Relaxed structures: I4mm Pb2ZrTiO6(100) [perovskite (110)] on P-4m2 Si3Ge(210) [diamond structure (310)]

1 cell of Pb2ZrTiO6(100) on 1 of Si3Ge(210), with [010] along [001]; the film is strained by +4.4% and −3.3% in the plane and −0.1% along its normal. The learned potential PET-MAD placed the film on the substrate, for up to three pairs of terminations. DFT then relaxed up to 6 Å on each side of the interface, with the rest of the substrate held and the rest of the film rigid, and the same atoms of each slab alone.

The strained slab of I4mm Pb2ZrTiO6(100) [perovskite (110)] alone (42 O, 14 Pb, 7 Ti and 7 Zr atoms), relaxed in r2SCAN+rVV10:
70
Lattice="5.496 0 0 0 8.6493 0 0 0 33.6" pbc="T T F"
O 4.092 3.686 6.99
Pb 2.006 7.002 7.148
O 1.211 5.095 7.597
O 4.121 0.926 7.802
Pb 2.395 2.631 7.86
O 4.102 6.594 7.998
Zr 4.899 4.692 8.353
Ti 4.707 8.234 8.697
O 1.028 8.046 9.175
O 3.272 3.814 9.717
O 0.476 3.815 9.928
O 3.796 8.246 10.228
Pb 4.68 2.266 11.141
Ti 1.926 4.132 11.083
Zr 1.905 8.391 11.1
O 1.863 1.642 11.191
O 2 5.931 11.238
Pb 4.549 6.32 11.552
O 3.291 3.723 12.503
O 0.63 3.729 12.616
O 0.478 8.003 12.653
O 3.306 7.999 12.652
O 4.639 1.542 14.024
Pb 1.894 2.119 14.021
Zr 4.641 4.074 14.022
O 4.64 5.99 14.025
Pb 1.893 6.462 14.021
Ti 4.64 8.403 14.022
O 0.476 8 15.396
O 3.305 7.999 15.394
O 0.558 3.675 15.493
O 3.226 3.678 15.493
O 1.892 1.665 16.865
Pb 4.641 2.137 16.861
Ti 1.892 4.078 16.863
O 1.891 5.866 16.864
Pb 4.642 6.444 16.862
Zr 1.893 8.398 16.862
O 0.557 3.674 18.234
O 3.224 3.675 18.236
O 0.478 8.003 18.333
O 3.306 7.999 18.333
O 4.639 1.542 19.704
Pb 1.894 2.119 19.702
Zr 4.641 4.074 19.702
O 4.64 5.99 19.705
Pb 1.893 6.462 19.701
Ti 4.64 8.403 19.703
O 0.476 8 21.076
O 3.305 7.999 21.074
O 0.558 3.675 21.173
O 3.226 3.678 21.173
Pb 4.741 6.33 22.42
Pb 4.579 2.082 22.458
O 1.698 5.919 22.506
Ti 1.852 4.113 22.575
Zr 1.918 8.287 22.648
O 2.142 1.561 22.703
O 3.476 4.038 23.592
O 0.129 8.242 23.711
O 0.747 3.57 24.003
O 2.886 7.912 24.517
O 4.312 1.77 25.172
Ti 4.577 8.563 25.162
Zr 4.439 4.029 25.266
Pb 1.888 2.058 25.443
O 5.137 5.854 25.388
Pb 1.536 6.59 26.235
O 2.789 3.921 26.322
O 0.029 8.284 26.606
